Relaxed point defects in Y2Ti2O7 (Fd-3m)

Each is one defect in a periodic cell, named by the atoms that it adds and removes. Nearby atoms may have rearranged, and its site needn't be the most stable one. Unless it was free, the lattice is the bulk crystal's, which may come from another functional.

One interstitial He atom (HeO56Ti16Y16), relaxed in r2SCAN with the lattice free:
89
Lattice="0.0179 -0.0173 -10.1096 10.1098 -0.0172 -0.0179 0.0172 -10.1098 -0.0172" pbc="T T T"
Y 10.049 -10.056 -10.076
Ti 7.597 -7.576 -10.129
Y 2.487 -7.497 -10.066
He 2.452 -10.01 -10.024
O 3.918 -1.378 -9.405
O 8.856 -6.315 -9.318
O 4.261 -8.888 -8.905
O 8.399 -8.844 -8.866
O 6.322 -6.798 -8.894
O 3.359 -3.833 -8.877
O 6.343 -3.802 -8.894
O 9.338 -3.782 -8.893
O 1.317 -1.705 -8.89
O 6.372 -0.817 -8.877
O 1.215 -8.766 -8.789
O 1.276 -5.842 -8.848
O 3.788 -6.35 -8.409
O 8.889 -1.247 -8.408
Ti 5.028 -7.653 -7.668
Ti 0.083 -2.477 -7.66
Y 5.051 -2.508 -7.683
Ti 7.595 -10.121 -7.602
Y 10.094 -7.547 -7.576
Ti 2.544 -5.044 -7.584
Y 7.59 -5.039 -7.597
Y 2.488 -10.037 -7.514
O 6.323 -8.871 -6.818
O 1.302 -3.765 -6.803
O 3.789 -8.386 -6.369
O 5.87 -6.342 -6.364
O 8.883 -3.331 -6.363
O 3.801 -1.26 -6.378
O 0.818 -1.231 -6.352
O 8.856 -9.296 -6.337
O 1.727 -6.298 -6.319
O 8.833 -6.292 -6.315
O 3.822 -4.255 -6.347
O 6.795 -1.282 -6.347
O 1.276 -8.827 -5.863
O 6.361 -3.82 -5.895
Ti 10.117 -10.115 -5.088
Ti 2.544 -7.56 -5.056
Y 7.581 -7.577 -5.074
Ti 5.11 -5.103 -5.131
Y 10.114 -5.047 -5.062
Y 2.575 -2.553 -5.096
Ti 7.65 -2.573 -5.127
Y 5.092 -0.04 -5.09
O 3.824 -6.326 -4.275
O 8.867 -1.282 -4.277
O 3.358 -8.856 -3.853
O 6.343 -8.872 -3.824
O 9.338 -8.872 -3.804
O 1.303 -6.779 -3.785
O 6.361 -5.873 -3.843
O 1.303 -3.784 -3.807
O 4.286 -3.809 -3.831
O 8.414 -3.821 -3.842
O 6.35 -1.745 -3.83
O 1.287 -0.799 -3.835
O 8.883 -6.342 -3.352
O 3.827 -1.287 -3.407
Y 2.581 -5.069 -2.575
Ti 7.641 -5.108 -2.593
Ti 5.132 -2.588 -2.616
Ti 2.588 -0.055 -2.595
Y 7.615 -0.035 -2.575
Y 5.051 -7.657 -2.533
Ti 0.073 -7.636 -2.495
Y 0.091 -2.491 -2.515
O 6.349 -3.809 -1.768
O 1.315 -8.87 -1.725
O 3.915 -9.377 -1.396
O 1.814 -1.361 -1.381
O 8.888 -8.388 -1.27
O 3.801 -6.355 -1.283
O 0.816 -6.333 -1.25
O 6.794 -6.326 -1.304
O 8.866 -4.254 -1.304
O 3.828 -3.389 -1.308
O 5.927 -1.287 -1.308
O 8.896 -1.26 -1.282
O 6.372 -8.856 -0.839
O 1.287 -3.816 -0.823
Y 5.092 -5.073 -0.057
Ti 2.6 -2.573 -0.076
Y 7.609 -2.555 -0.065
Ti 5.111 -0.05 -0.081
Ti 10.103 -5.041 -0.035
